Relaxed surfaces of PtAlTe (P21/c)

Miller indices refer to the conventional cell with roughly a = 6.5 Å, b = 6.4 Å, c = 6.5 Å, beta = 114.9°. A slab's termination, or an adsorbate's site, needn't be the most stable one. Unless it was free, the lattice is the bulk crystal's, which may come from another functional.

A (100) slab (8 Al, 8 Pt and 8 Te atoms), relaxed in r2SCAN+rVV10:
24
Lattice="6.5185 0 0 0 6.5532 0 0 0 24.0496" pbc="T T F"
Te 3.83 1.861 6.966
Te 5.948 5.137 6.966
Pt 0.012 0.964 7.95
Pt 3.247 4.24 7.95
Al 2.275 0.049 8.244
Al 0.984 3.325 8.244
Al 5.503 0.146 9.961
Al 4.275 3.422 9.961
Pt 6.464 2.437 10.371
Pt 3.313 5.714 10.371
Te 2.506 1.682 11.077
Te 0.753 4.958 11.077
Te 5.765 2.191 12.973
Te 4.013 5.468 12.973
Pt 3.205 1.436 13.679
Pt 0.054 4.712 13.679
Al 1.016 0.45 14.089
Al 2.243 3.727 14.089
Al 4.243 0.547 15.805
Al 5.534 3.824 15.805
Pt 3.272 2.909 16.099
Pt 6.506 6.186 16.099
Te 0.57 2.012 17.084
Te 2.689 5.289 17.084

A (100) slab with CO added as an adsorbate (8 Al, 1 C, 1 O, 8 Pt and 8 Te atoms), relaxed in r2SCAN+rVV10 with the first 12 atoms held:
26
Lattice="6.5185 0 0 0 6.5532 0 0 0 24.0496" pbc="T T F"
Te 3.83 1.861 5.716
Te 5.948 5.137 5.716
Pt 0.012 0.964 6.7
Pt 3.247 4.24 6.7
Al 2.275 0.049 6.994
Al 0.984 3.325 6.994
Al 5.503 0.146 8.711
Al 4.275 3.422 8.711
Pt 6.464 2.437 9.121
Pt 3.313 5.714 9.121
Te 2.506 1.682 9.827
Te 0.753 4.958 9.827
Te 5.779 2.141 11.719
Te 4.003 5.423 11.724
Pt 3.219 1.417 12.435
Pt 0.065 4.642 12.421
Al 1.035 0.395 12.812
Al 2.268 3.694 12.961
Al 4.266 0.377 14.476
Al 5.613 3.686 14.537
Pt 0.016 6.077 14.824
Pt 3.358 2.647 15.043
Te 2.561 5.226 15.654
Te 0.666 1.894 15.785
C 3.87 2.266 16.849
O 4.065 2.116 17.962

A (100) slab (8 Al, 8 Pt and 8 Te atoms), relaxed in HSE06+D4 with the first 12 atoms held:
24
Lattice="6.5185 0 0 0 6.5532 0 0 0 24.0496" pbc="T T F"
Te 3.83 1.861 5.716
Te 5.948 5.137 5.716
Pt 0.012 0.964 6.7
Pt 3.247 4.24 6.7
Al 2.275 0.049 6.994
Al 0.984 3.325 6.994
Al 5.503 0.146 8.711
Al 4.275 3.422 8.711
Pt 6.464 2.437 9.121
Pt 3.313 5.714 9.121
Te 2.506 1.682 9.827
Te 0.753 4.958 9.827
Te 5.738 2.126 11.66
Te 4.04 5.403 11.66
Pt 3.215 1.359 12.362
Pt 0.044 4.636 12.362
Al 1.021 0.377 12.75
Al 2.238 3.653 12.75
Al 4.292 0.438 14.442
Al 5.486 3.714 14.442
Pt 3.226 2.796 14.77
Pt 0.033 6.073 14.77
Te 0.549 1.923 15.699
Te 2.711 5.199 15.699

A (100) slab with CO added as an adsorbate (8 Al, 1 C, 1 O, 8 Pt and 8 Te atoms), relaxed in HSE06+D4 with the first 12 atoms held:
26
Lattice="6.5185 0 0 0 6.5532 0 0 0 24.0496" pbc="T T F"
Te 3.83 1.861 5.716
Te 5.948 5.137 5.716
Pt 0.012 0.964 6.7
Pt 3.247 4.24 6.7
Al 2.275 0.049 6.994
Al 0.984 3.325 6.994
Al 5.503 0.146 8.711
Al 4.275 3.422 8.711
Pt 6.464 2.437 9.121
Pt 3.313 5.714 9.121
Te 2.506 1.682 9.827
Te 0.753 4.958 9.827
Te 5.745 2.094 11.651
Te 4.033 5.379 11.662
Pt 3.228 1.359 12.366
Pt 0.053 4.589 12.351
Al 1.037 0.344 12.727
Al 2.259 3.644 12.879
Al 4.303 0.303 14.369
Al 5.607 3.57 14.42
Pt 0.048 5.983 14.739
Pt 3.349 2.584 14.935
Te 2.573 5.144 15.543
Te 0.703 1.81 15.664
C 3.924 2.193 16.723
O 4.165 2.048 17.82
